Relaxed surfaces of Pd9Mg10Au2 (I4/mmm)

Miller indices refer to the conventional cell with roughly a = 3.2 Å, c = 64.7 Å. A slab's termination, or an adsorbate's site, needn't be the most stable one. Unless it was free, the lattice is the bulk crystal's, which may come from another functional.

A (001) slab (2 Au, 10 Mg and 9 Pd atoms), relaxed in r2SCAN:
21
Lattice="3.2177 0 0 0 3.2177 0 0 0 44.8146" pbc="T T F"
Au 0 0 6.967
Mg 1.609 1.609 8.502
Pd 0 0 10.136
Mg 1.609 1.609 11.653
Pd 0 0 13.225
Mg 1.609 1.609 14.744
Pd 0 0 16.29
Mg 1.609 1.609 17.814
Pd 0 0 19.35
Mg 1.609 1.609 20.877
Pd 0 0 22.407
Mg 1.609 1.609 23.938
Pd 0 0 25.465
Mg 1.609 1.609 27
Pd 0 0 28.524
Mg 1.609 1.609 30.071
Pd 0 0 31.589
Mg 1.609 1.609 33.162
Pd 0 0 34.679
Mg 1.609 1.609 36.312
Au 0 0 37.848

A (001) slab with Au2Mg8Pd7 beyond the crystal's formula (4 Au, 18 Mg and 16 Pd atoms), relaxed in r2SCAN:
38
Lattice="3.2177 0 0 0 3.2177 0 0 0 71.0306" pbc="T T F"
Au 0 0 6.966
Mg 1.609 1.609 8.504
Pd 0 0 10.14
Mg 1.609 1.609 11.662
Pd 0 0 13.233
Mg 1.609 1.609 14.749
Pd 0 0 16.297
Mg 1.609 1.609 17.818
Pd 0 0 19.353
Mg 1.609 1.609 20.876
Pd 0 0 22.402
Mg 1.609 1.609 23.926
Pd 0 0 25.449
Mg 1.609 1.609 26.972
Pd 0 0 28.492
Mg 1.609 1.609 30.019
Pd 0 0 31.536
Mg 1.609 1.609 33.077
Au 0 0 34.59
Au 1.609 1.609 36.44
Mg 0 0 37.954
Pd 1.609 1.609 39.494
Mg 0 0 41.012
Pd 1.609 1.609 42.538
Mg 0 0 44.059
Pd 1.609 1.609 45.581
Mg 0 0 47.104
Pd 1.609 1.609 48.629
Mg 0 0 50.155
Pd 1.609 1.609 51.678
Mg 0 0 53.213
Pd 1.609 1.609 54.734
Mg 0 0 56.281
Pd 1.609 1.609 57.798
Mg 0 0 59.369
Pd 1.609 1.609 60.89
Mg 0 0 62.527
Au 1.609 1.609 64.065

A (001) slab with Mg8Pd9 beyond the crystal's formula (6 Au, 38 Mg and 36 Pd atoms), relaxed in r2SCAN:
80
Lattice="4.5506 0 0 0 4.5506 0 0 0 74.1188" pbc="T T F"
Au 0 0 7.187
Mg 2.275 2.275 7.204
Pd 2.275 0 8.745
Pd 0 2.275 8.745
Mg 0 0 10.194
Mg 2.275 2.275 10.254
Pd 2.275 0 11.766
Pd 0 2.275 11.766
Mg 0 0 13.274
Mg 2.275 2.275 13.286
Pd 2.275 0 14.804
Pd 0 2.275 14.804
Mg 0 0 16.324
Mg 2.275 2.275 16.327
Pd 2.275 0 17.85
Pd 0 2.275 17.85
Mg 0 0 19.371
Mg 2.275 2.275 19.371
Pd 2.275 0 20.893
Pd 0 2.275 20.893
Mg 0 0 22.414
Mg 2.275 2.275 22.414
Pd 2.275 0 23.936
Pd 0 2.275 23.936
Mg 0 0 25.461
Mg 2.275 2.275 25.461
Pd 2.275 0 26.981
Pd 0 2.275 26.981
Mg 0 0 28.505
Mg 2.275 2.275 28.505
Pd 2.275 0 30.024
Pd 0 2.275 30.024
Mg 0 0 31.554
Mg 2.275 2.275 31.554
Pd 2.275 0 33.073
Pd 0 2.275 33.073
Mg 0 0 34.616
Mg 2.275 2.275 34.616
Au 2.275 0 36.135
Au 0 2.275 36.135
Au 0 0 37.984
Au 2.275 2.275 37.984
Mg 2.275 0 39.502
Mg 0 2.275 39.502
Pd 0 0 41.046
Pd 2.275 2.275 41.046
Mg 2.275 0 42.565
Mg 0 2.275 42.565
Pd 0 0 44.095
Pd 2.275 2.275 44.095
Mg 2.275 0 45.613
Mg 0 2.275 45.613
Pd 0 0 47.138
Pd 2.275 2.275 47.138
Mg 2.275 0 48.658
Mg 0 2.275 48.658
Pd 0 0 50.183
Pd 2.275 2.275 50.183
Mg 2.275 0 51.705
Mg 0 2.275 51.705
Pd 0 0 53.226
Pd 2.275 2.275 53.226
Mg 2.275 0 54.748
Mg 0 2.275 54.748
Pd 0 0 56.269
Pd 2.275 2.275 56.269
Mg 2.275 0 57.794
Mg 0 2.275 57.792
Pd 0 0 59.315
Pd 2.275 2.275 59.315
Mg 2.275 0 60.845
Mg 0 2.275 60.833
Pd 0 0 62.353
Pd 2.275 2.275 62.353
Mg 2.275 0 63.925
Mg 0 2.275 63.865
Pd 0 0 65.374
Pd 2.275 2.275 65.374
Au 2.275 0 66.932
Mg 0 2.275 66.915

A (001) slab with Mg4Pd5 beyond the crystal's formula (6 Au, 34 Mg and 32 Pd atoms), relaxed in r2SCAN:
72
Lattice="4.5506 0 0 0 4.5506 0 0 0 67.989" pbc="T T F"
Au 0 0 7.17
Mg 2.275 2.275 7.187
Pd 2.275 0 8.727
Pd 0 2.275 8.727
Mg 0 0 10.176
Mg 2.275 2.275 10.236
Pd 2.275 0 11.749
Pd 0 2.275 11.749
Mg 0 0 13.255
Mg 2.275 2.275 13.267
Pd 2.275 0 14.787
Pd 0 2.275 14.787
Mg 0 0 16.307
Mg 2.275 2.275 16.309
Pd 2.275 0 17.831
Pd 0 2.275 17.831
Mg 0 0 19.352
Mg 2.275 2.275 19.352
Pd 2.275 0 20.874
Pd 0 2.275 20.874
Mg 0 0 22.397
Mg 2.275 2.275 22.397
Pd 2.275 0 23.919
Pd 0 2.275 23.919
Mg 0 0 25.443
Mg 2.275 2.275 25.443
Pd 2.275 0 26.96
Pd 0 2.275 26.96
Mg 0 0 28.49
Mg 2.275 2.275 28.491
Pd 2.275 0 30.009
Pd 0 2.275 30.009
Mg 0 0 31.552
Mg 2.275 2.275 31.552
Au 2.275 0 33.07
Au 0 2.275 33.07
Au 0 0 34.919
Au 2.275 2.275 34.919
Mg 2.275 0 36.437
Mg 0 2.275 36.437
Pd 0 0 37.98
Pd 2.275 2.275 37.98
Mg 2.275 0 39.499
Mg 0 2.275 39.498
Pd 0 0 41.029
Pd 2.275 2.275 41.029
Mg 2.275 0 42.546
Mg 0 2.275 42.546
Pd 0 0 44.07
Pd 2.275 2.275 44.07
Mg 2.275 0 45.592
Mg 0 2.275 45.592
Pd 0 0 47.115
Pd 2.275 2.275 47.115
Mg 2.275 0 48.637
Mg 0 2.275 48.637
Pd 0 0 50.158
Pd 2.275 2.275 50.158
Mg 2.275 0 51.682
Mg 0 2.275 51.68
Pd 0 0 53.202
Pd 2.275 2.275 53.202
Mg 2.275 0 54.734
Mg 0 2.275 54.722
Pd 0 0 56.24
Pd 2.275 2.275 56.24
Mg 2.275 0 57.813
Mg 0 2.275 57.753
Pd 0 0 59.262
Pd 2.275 2.275 59.262
Au 2.275 0 60.819
Mg 0 2.275 60.802

A (001) slab with Pd beyond the crystal's formula (6 Au, 30 Mg and 28 Pd atoms), relaxed in r2SCAN:
64
Lattice="4.5506 0 0 0 4.5506 0 0 0 61.8886" pbc="T T F"
Au 0 0 7.169
Mg 2.275 2.275 7.185
Pd 2.275 0 8.725
Pd 0 2.275 8.724
Mg 0 0 10.173
Mg 2.275 2.275 10.233
Pd 2.275 0 11.746
Pd 0 2.275 11.746
Mg 0 0 13.252
Mg 2.275 2.275 13.264
Pd 2.275 0 14.783
Pd 0 2.275 14.783
Mg 0 0 16.303
Mg 2.275 2.275 16.305
Pd 2.275 0 17.827
Pd 0 2.275 17.827
Mg 0 0 19.35
Mg 2.275 2.275 19.35
Pd 2.275 0 20.871
Pd 0 2.275 20.871
Mg 0 0 22.393
Mg 2.275 2.275 22.393
Pd 2.275 0 23.911
Pd 0 2.275 23.912
Mg 0 0 25.442
Mg 2.275 2.275 25.442
Pd 2.275 0 26.959
Pd 0 2.275 26.959
Mg 0 0 28.503
Mg 2.275 2.275 28.503
Au 2.275 0 30.02
Au 0 2.275 30.02
Au 0 0 31.869
Au 2.275 2.275 31.869
Mg 2.275 0 33.386
Mg 0 2.275 33.386
Pd 0 0 34.93
Pd 2.275 2.275 34.93
Mg 2.275 0 36.447
Mg 0 2.275 36.447
Pd 0 0 37.977
Pd 2.275 2.275 37.977
Mg 2.275 0 39.495
Mg 0 2.275 39.495
Pd 0 0 41.017
Pd 2.275 2.275 41.017
Mg 2.275 0 42.539
Mg 0 2.275 42.539
Pd 0 0 44.062
Pd 2.275 2.275 44.062
Mg 2.275 0 45.586
Mg 0 2.275 45.584
Pd 0 0 47.106
Pd 2.275 2.275 47.106
Mg 2.275 0 48.636
Mg 0 2.275 48.625
Pd 0 0 50.142
Pd 2.275 2.275 50.142
Mg 2.275 0 51.715
Mg 0 2.275 51.655
Pd 0 0 53.164
Pd 2.275 2.275 53.164
Au 2.275 0 54.72
Mg 0 2.275 54.704

A (001) slab with Au4Mg8Pd6 beyond the crystal's formula (6 Au, 18 Mg and 15 Pd atoms), relaxed in r2SCAN:
39
Lattice="3.2177 0 0 0 3.2177 0 0 0 72.9261" pbc="T T F"
Au 0 0 6.968
Mg 1.609 1.609 8.502
Pd 0 0 10.133
Mg 1.609 1.609 11.65
Pd 0 0 13.219
Mg 1.609 1.609 14.74
Pd 0 0 16.282
Mg 1.609 1.609 17.821
Au 0 0 19.345
Au 1.609 1.609 21.197
Mg 0 0 22.719
Pd 1.609 1.609 24.266
Mg 0 0 25.786
Pd 1.609 1.609 27.32
Mg 0 0 28.842
Pd 1.609 1.609 30.368
Mg 0 0 31.89
Pd 1.609 1.609 33.416
Mg 0 0 34.939
Pd 1.609 1.609 36.463
Mg 0 0 37.988
Pd 1.609 1.609 39.51
Mg 0 0 41.036
Pd 1.609 1.609 42.558
Mg 0 0 44.084
Pd 1.609 1.609 45.606
Mg 0 0 47.14
Pd 1.609 1.609 48.66
Mg 0 0 50.207
Au 1.609 1.609 51.729
Au 0 0 53.581
Mg 1.609 1.609 55.105
Pd 0 0 56.644
Mg 1.609 1.609 58.186
Pd 0 0 59.707
Mg 1.609 1.609 61.276
Pd 0 0 62.793
Mg 1.609 1.609 64.425
Au 0 0 65.959
